Relaxed structures from a DFT study of the Σ7 (21-30)[0001] symmetric tilt grain boundary in hcp Ru

They can include metastable forms and reference structures, such as a clean host or a free molecule. Learned potentials proposed many of the starting structures, and made any amorphous part.

One form of the boundary (Ru54), relaxed in r2SCAN:
{"group": "Pmn2_1", "cell": {"a": 4.262, "b": 7.154, "c": 24.483}, "sites": [["Ru", "2a", 0, 0.0182, 0.8123], ["Ru", "2a", 0, 0.0987, 0.2287], ["Ru", "2a", 0, 0.1196, 0.3674], ["Ru", "2a", 0, 0.1733, 0.1148], ["Ru", "2a", 0, 0.1844, 0.4775], ["Ru", "2a", 0, 0.2404, 0.0062], ["Ru", "2a", 0, 0.2567, 0.5852], ["Ru", "2a", 0, 0.3121, 0.8997], ["Ru", "2a", 0, 0.3256, 0.6914], ["Ru", "2a", 0, 0.3792, 0.7947], ["Ru", "2a", 0, 0.3974, 0.2961], ["Ru", "2a", 0, 0.4542, 0.1869], ["Ru", "2a", 0, 0.4711, 0.4066], ["Ru", "2a", 0, 0.5293, 0.0759], ["Ru", "2a", 0, 0.5449, 0.5165], ["Ru", "2a", 0, 0.5995, 0.9669], ["Ru", "2a", 0, 0.6129, 0.6262], ["Ru", "2a", 0, 0.6727, 0.8563], ["Ru", "2a", 0, 0.6974, 0.7389], ["Ru", "2a", 0, 0.7644, 0.3443], ["Ru", "2a", 0, 0.7683, 0.247], ["Ru", "2a", 0, 0.8155, 0.1437], ["Ru", "2a", 0, 0.8313, 0.4469], ["Ru", "2a", 0, 0.8863, 0.038], ["Ru", "2a", 0, 0.9006, 0.5547], ["Ru", "2a", 0, 0.9567, 0.9284], ["Ru", "2a", 0, 0.9727, 0.662]]}

One form of the boundary (Ru58), relaxed in r2SCAN:
{"group": "Pmn2_1", "cell": {"a": 4.262, "b": 7.154, "c": 26.272}, "sites": [["Ru", "2a", 0, 0.0066, 0.354], ["Ru", "2a", 0, 0.0619, 0.9115], ["Ru", "2a", 0, 0.0789, 0.4579], ["Ru", "2a", 0, 0.1347, 0.808], ["Ru", "2a", 0, 0.1514, 0.5585], ["Ru", "2a", 0, 0.1967, 0.7], ["Ru", "2a", 0, 0.218, 0.184], ["Ru", "2a", 0, 0.2751, 0.0824], ["Ru", "2a", 0, 0.2931, 0.2868], ["Ru", "2a", 0, 0.3485, 0.9794], ["Ru", "2a", 0, 0.3638, 0.3885], ["Ru", "2a", 0, 0.4199, 0.8794], ["Ru", "2a", 0, 0.4363, 0.4878], ["Ru", "2a", 0, 0.4906, 0.7805], ["Ru", "2a", 0, 0.5055, 0.5865], ["Ru", "2a", 0, 0.5577, 0.6827], ["Ru", "2a", 0, 0.5859, 0.229], ["Ru", "2a", 0, 0.5895, 0.1383], ["Ru", "2a", 0, 0.6358, 0.0421], ["Ru", "2a", 0, 0.6531, 0.3247], ["Ru", "2a", 0, 0.7082, 0.944], ["Ru", "2a", 0, 0.7246, 0.4239], ["Ru", "2a", 0, 0.7784, 0.8429], ["Ru", "2a", 0, 0.7928, 0.526], ["Ru", "2a", 0, 0.8507, 0.7403], ["Ru", "2a", 0, 0.8767, 0.6306], ["Ru", "2a", 0, 0.9191, 0.1208], ["Ru", "2a", 0, 0.9412, 0.2513], ["Ru", "2a", 0, 0.9944, 0.0143]]}

One form of the boundary (Ru62), relaxed in r2SCAN:
62
Lattice="4.2623 0 0 0 7.1544 0 0 0 28.0462" pbc="T T T"
Ru 1.066 2.24 0.412
Ru 3.197 3.754 0.832
Ru 1.066 6.841 1.334
Ru 3.197 1.225 1.622
Ru 1.066 4.281 2.27
Ru 3.197 5.82 2.543
Ru 1.066 1.724 3.114
Ru 3.197 3.26 3.424
Ru 1.066 6.322 4.027
Ru 3.197 0.698 4.307
Ru 1.066 3.776 4.881
Ru 3.197 5.304 5.231
Ru 1.066 1.215 5.78
Ru 3.197 2.75 6.025
Ru 1.066 5.83 6.71
Ru 3.197 0.2 7.011
Ru 1.066 3.266 7.45
Ru 3.197 4.788 7.875
Ru 1.066 0.688 8.492
Ru 3.197 2.251 8.61
Ru 1.066 5.297 9.514
Ru 3.197 6.765 9.758
Ru 1.066 2.933 9.97
Ru 3.197 1.883 11.138
Ru 1.066 0.28 11.172
Ru 3.197 4.464 11.586
Ru 1.066 2.91 12.348
Ru 3.197 6.945 12.659
Ru 1.066 5.452 12.943
Ru 3.197 2.37 13.7
Ru 1.066 0.822 13.879
Ru 3.197 4.915 14.435
Ru 1.066 3.4 14.855
Ru 3.197 0.314 15.357
Ru 1.066 5.929 15.645
Ru 3.197 2.874 16.293
Ru 1.066 1.335 16.566
Ru 3.197 5.43 17.137
Ru 1.066 3.894 17.447
Ru 3.197 0.833 18.05
Ru 1.066 6.457 18.33
Ru 3.197 3.378 18.904
Ru 1.066 1.85 19.254
Ru 3.197 5.94 19.803
Ru 1.066 4.404 20.048
Ru 3.197 1.324 20.733
Ru 1.066 6.954 21.034
Ru 3.197 3.889 21.473
Ru 1.066 2.367 21.898
Ru 3.197 6.466 22.515
Ru 1.066 4.903 22.633
Ru 3.197 1.857 23.537
Ru 1.066 0.389 23.781
Ru 3.197 4.221 23.993
Ru 1.066 5.272 25.161
Ru 3.197 6.875 25.195
Ru 1.066 2.69 25.609
Ru 3.197 4.245 26.371
Ru 1.066 0.209 26.682
Ru 3.197 1.702 26.966
Ru 1.066 4.784 27.724
Ru 3.197 6.333 27.902

One form of the boundary (Ru58), relaxed in r2SCAN:
{"group": "Pmn2_1", "cell": {"a": 4.262, "b": 7.154, "c": 26.273}, "sites": [["Ru", "2a", 0, 0.0055, 0.7502], ["Ru", "2a", 0, 0.0576, 0.8464], ["Ru", "2a", 0, 0.086, 0.3927], ["Ru", "2a", 0, 0.0896, 0.302], ["Ru", "2a", 0, 0.1356, 0.2058], ["Ru", "2a", 0, 0.1532, 0.4884], ["Ru", "2a", 0, 0.208, 0.1077], ["Ru", "2a", 0, 0.2248, 0.5876], ["Ru", "2a", 0, 0.2783, 0.0066], ["Ru", "2a", 0, 0.2929, 0.6897], ["Ru", "2a", 0, 0.3506, 0.904], ["Ru", "2a", 0, 0.3767, 0.7943], ["Ru", "2a", 0, 0.4192, 0.2844], ["Ru", "2a", 0, 0.4413, 0.4149], ["Ru", "2a", 0, 0.4943, 0.178], ["Ru", "2a", 0, 0.5067, 0.5177], ["Ru", "2a", 0, 0.5617, 0.0752], ["Ru", "2a", 0, 0.5791, 0.6216], ["Ru", "2a", 0, 0.6346, 0.9717], ["Ru", "2a", 0, 0.6515, 0.7221], ["Ru", "2a", 0, 0.6966, 0.8637], ["Ru", "2a", 0, 0.718, 0.3477], ["Ru", "2a", 0, 0.7751, 0.2461], ["Ru", "2a", 0, 0.7932, 0.4505], ["Ru", "2a", 0, 0.8484, 0.1431], ["Ru", "2a", 0, 0.864, 0.5522], ["Ru", "2a", 0, 0.9197, 0.0431], ["Ru", "2a", 0, 0.9365, 0.6515], ["Ru", "2a", 0, 0.9904, 0.9442]]}

One form of the boundary (Ru56), relaxed in r2SCAN:
{"group": "P2_12_12_1", "cell": {"a": 4.262, "b": 7.154, "c": 25.284}, "sites": [["Ru", "4a", 0.0863, 0.3207, 0.7794], ["Ru", "4a", 0.0949, 0.2486, 0.1653], ["Ru", "4a", 0.1, 0.8955, 0.1274], ["Ru", "4a", 0.1002, 0.3941, 0.8829], ["Ru", "4a", 0.101, 0.4631, 0.9882], ["Ru", "4a", 0.1015, 0.1806, 0.0591], ["Ru", "4a", 0.1026, 0.8214, 0.0231], ["Ru", "4a", 0.1028, 0.7505, 0.9182], ["Ru", "4a", 0.1029, 0.1063, 0.9527], ["Ru", "4a", 0.1029, 0.0412, 0.848], ["Ru", "4a", 0.1043, 0.5343, 0.0925], ["Ru", "4a", 0.1066, 0.6775, 0.8149], ["Ru", "4a", 0.1079, 0.9431, 0.2336], ["Ru", "4a", 0.1111, 0.6139, 0.1933]]}

The boundary's supercell (Ru108), relaxed in r2SCAN:
108
Lattice="4.2623 7.1544 0 -4.2623 7.1544 0 0 0 24.4834" pbc="T T T"
Ru -3.197 8.87 0.158
Ru 1.065 8.87 0.158
Ru -1.066 3.251 0.407
Ru -1.066 10.405 0.407
Ru -3.198 6.338 0.926
Ru 1.065 6.338 0.926
Ru -1.066 7.857 1.345
Ru 3.196 7.857 1.344
Ru 1.064 3.78 1.86
Ru 1.065 10.935 1.86
Ru -1.066 5.312 2.078
Ru -1.066 12.467 2.078
Ru -3.197 8.391 2.815
Ru 1.065 8.391 2.815
Ru -1.066 2.763 3.089
Ru -1.066 9.918 3.088
Ru -3.198 5.828 3.52
Ru 1.065 5.829 3.52
Ru -1.067 7.345 3.974
Ru 3.196 7.346 3.973
Ru 1.064 3.239 4.576
Ru 1.064 10.394 4.576
Ru -1.066 4.82 4.684
Ru -1.066 11.974 4.684
Ru -3.197 7.854 5.609
Ru 1.066 7.854 5.61
Ru -1.065 2.154 5.856
Ru -1.065 9.308 5.856
Ru -3.197 5.489 6.045
Ru 1.065 5.489 6.045
Ru 1.066 2.841 7.248
Ru -1.068 4.436 7.216
Ru 1.066 9.996 7.248
Ru -1.068 11.59 7.215
Ru -1.064 7.019 7.645
Ru 3.198 7.019 7.645
Ru -3.195 5.469 8.428
Ru 1.067 5.469 8.428
Ru -1.064 2.337 8.721
Ru -1.064 9.491 8.721
Ru -3.196 8.008 8.988
Ru 1.066 8.008 8.987
Ru -1.064 4.927 9.785
Ru -1.064 12.081 9.785
Ru 1.065 3.373 9.952
Ru 1.065 10.528 9.953
Ru -1.065 7.47 10.489
Ru 3.198 7.47 10.489
Ru -3.196 5.951 10.944
Ru 1.066 5.951 10.944
Ru -1.065 2.871 11.434
Ru -1.065 10.025 11.434
Ru -3.196 8.481 11.69
Ru 1.067 8.481 11.69
Ru -1.065 5.438 12.399
Ru 3.197 5.438 12.399
Ru 1.066 3.904 12.648
Ru 1.066 11.058 12.648
Ru -1.065 7.971 13.167
Ru 3.198 7.97 13.168
Ru -3.196 6.451 13.586
Ru 1.066 6.452 13.586
Ru -1.065 3.374 14.102
Ru -1.064 10.528 14.102
Ru 1.066 1.842 14.32
Ru 1.066 8.996 14.32
Ru -1.065 5.918 15.056
Ru 3.197 5.918 15.056
Ru 1.066 4.391 15.33
Ru 1.066 11.546 15.33
Ru -1.065 8.48 15.761
Ru 3.198 8.48 15.761
Ru -3.196 6.963 16.215
Ru 1.067 6.963 16.215
Ru -1.064 3.915 16.818
Ru -1.064 11.069 16.818
Ru 1.066 2.335 16.926
Ru 1.066 9.489 16.926
Ru -1.066 6.455 17.851
Ru 3.197 6.455 17.851
Ru 1.065 5.001 18.098
Ru 1.065 12.155 18.098
Ru -1.065 8.82 18.286
Ru 3.197 8.82 18.286
Ru 1.068 2.718 19.457
Ru -1.066 4.313 19.49
Ru 1.068 9.873 19.457
Ru -1.066 11.467 19.49
Ru -3.198 7.29 19.887
Ru 1.064 7.29 19.887
Ru -1.067 8.84 20.67
Ru 3.195 8.84 20.67
Ru 1.064 4.818 20.963
Ru 1.064 11.972 20.963
Ru -1.066 6.301 21.229
Ru 3.196 6.301 21.229
Ru 1.064 2.228 22.027
Ru 1.064 9.382 22.026
Ru -1.065 3.781 22.194
Ru -1.065 10.936 22.194
Ru -3.198 6.839 22.731
Ru 1.065 6.839 22.731
Ru -1.066 8.358 23.186
Ru 3.196 8.358 23.186
Ru 1.065 4.283 23.676
Ru 1.065 11.438 23.676
Ru -1.067 5.828 23.932
Ru 3.196 5.828 23.932

The cleaved cell (Ru54, net moment 2.7 μB), relaxed in r2SCAN:
54
Lattice="4.2623 0 0 0 7.1544 0 0 0 37.4834" pbc="T T F"
Ru 3.198 4.445 7.012
Ru 1.067 2.877 7.266
Ru 3.198 6.929 7.834
Ru 1.067 5.44 8.09
Ru 3.198 2.342 8.655
Ru 1.067 0.847 8.945
Ru 3.198 4.931 9.534
Ru 1.067 3.408 9.815
Ru 3.198 0.316 10.407
Ru 1.067 5.946 10.729
Ru 3.198 2.874 11.309
Ru 1.067 1.335 11.58
Ru 3.198 5.44 12.232
Ru 1.067 3.903 12.504
Ru 3.198 0.824 13.047
Ru 1.067 6.454 13.423
Ru 3.198 3.388 13.962
Ru 1.067 1.851 14.195
Ru 3.198 5.927 14.9
Ru 1.067 4.402 15.196
Ru 3.198 1.331 15.627
Ru 1.067 6.969 16.065
Ru 3.198 3.917 16.679
Ru 1.067 2.347 16.79
Ru 3.198 6.462 17.694
Ru 1.067 4.999 17.948
Ru 3.198 1.672 18.151
Ru 1.067 2.718 19.319
Ru 3.198 4.319 19.35
Ru 1.067 0.139 19.756
Ru 3.198 1.687 20.534
Ru 1.067 4.813 20.831
Ru 3.198 6.302 21.11
Ru 1.067 2.236 21.886
Ru 3.198 3.784 22.058
Ru 1.067 6.844 22.602
Ru 3.198 1.208 23.043
Ru 1.067 4.295 23.537
Ru 3.198 5.836 23.819
Ru 1.067 1.721 24.487
Ru 3.198 3.267 24.741
Ru 1.067 6.336 25.29
Ru 3.198 0.705 25.665
Ru 1.067 3.78 26.206
Ru 3.198 5.31 26.473
Ru 1.067 1.253 27.126
Ru 3.198 2.786 27.423
Ru 1.067 5.825 27.948
Ru 3.198 0.186 28.311
Ru 1.067 3.286 28.86
Ru 3.198 4.816 29.157
Ru 1.067 0.572 29.705
Ru 3.198 2.221 29.956
Ru 1.067 5.5 30.471

The cleaved cell (Ru54, net moment 1.5 μB), relaxed in r2SCAN:
54
Lattice="4.2623 0 0 0 7.1544 0 0 0 37.4834" pbc="T T F"
Ru 3.198 4.261 6.683
Ru 3.198 6.965 7.391
Ru 1.067 5.392 7.624
Ru 3.198 2.375 8.103
Ru 1.067 0.827 8.441
Ru 3.198 4.958 9.108
Ru 1.067 3.404 9.346
Ru 3.198 0.304 9.934
Ru 1.067 5.97 10.233
Ru 3.198 2.858 10.817
Ru 1.067 1.337 11.086
Ru 3.198 5.449 11.746
Ru 1.067 3.899 11.986
Ru 3.198 0.822 12.569
Ru 1.067 6.451 12.948
Ru 3.198 3.392 13.461
Ru 1.067 1.849 13.707
Ru 3.198 5.928 14.419
Ru 1.067 4.405 14.708
Ru 3.198 1.337 15.144
Ru 1.067 6.975 15.575
Ru 3.198 3.913 16.188
Ru 1.067 2.351 16.301
Ru 3.198 6.466 17.199
Ru 1.067 4.996 17.447
Ru 3.198 1.675 17.666
Ru 1.067 2.725 18.833
Ru 3.198 4.33 18.862
Ru 1.067 0.143 19.274
Ru 3.198 1.692 20.049
Ru 1.067 4.819 20.345
Ru 3.198 6.308 20.625
Ru 1.067 2.241 21.4
Ru 3.198 3.788 21.566
Ru 1.067 6.854 22.109
Ru 3.198 1.216 22.563
Ru 1.067 4.305 23.037
Ru 3.198 5.845 23.322
Ru 1.067 1.729 24.01
Ru 3.198 3.277 24.252
Ru 1.067 6.338 24.813
Ru 3.198 0.709 25.194
Ru 1.067 3.796 25.685
Ru 3.198 5.322 25.999
Ru 1.067 1.243 26.646
Ru 3.198 2.791 26.908
Ru 1.067 5.85 27.45
Ru 3.198 0.214 27.859
Ru 1.067 3.29 28.33
Ru 3.198 4.817 28.645
Ru 1.067 0.582 29.347
Ru 3.198 2.247 29.538
Ru 1.067 5.345 29.977
Ru 1.067 2.951 30.801
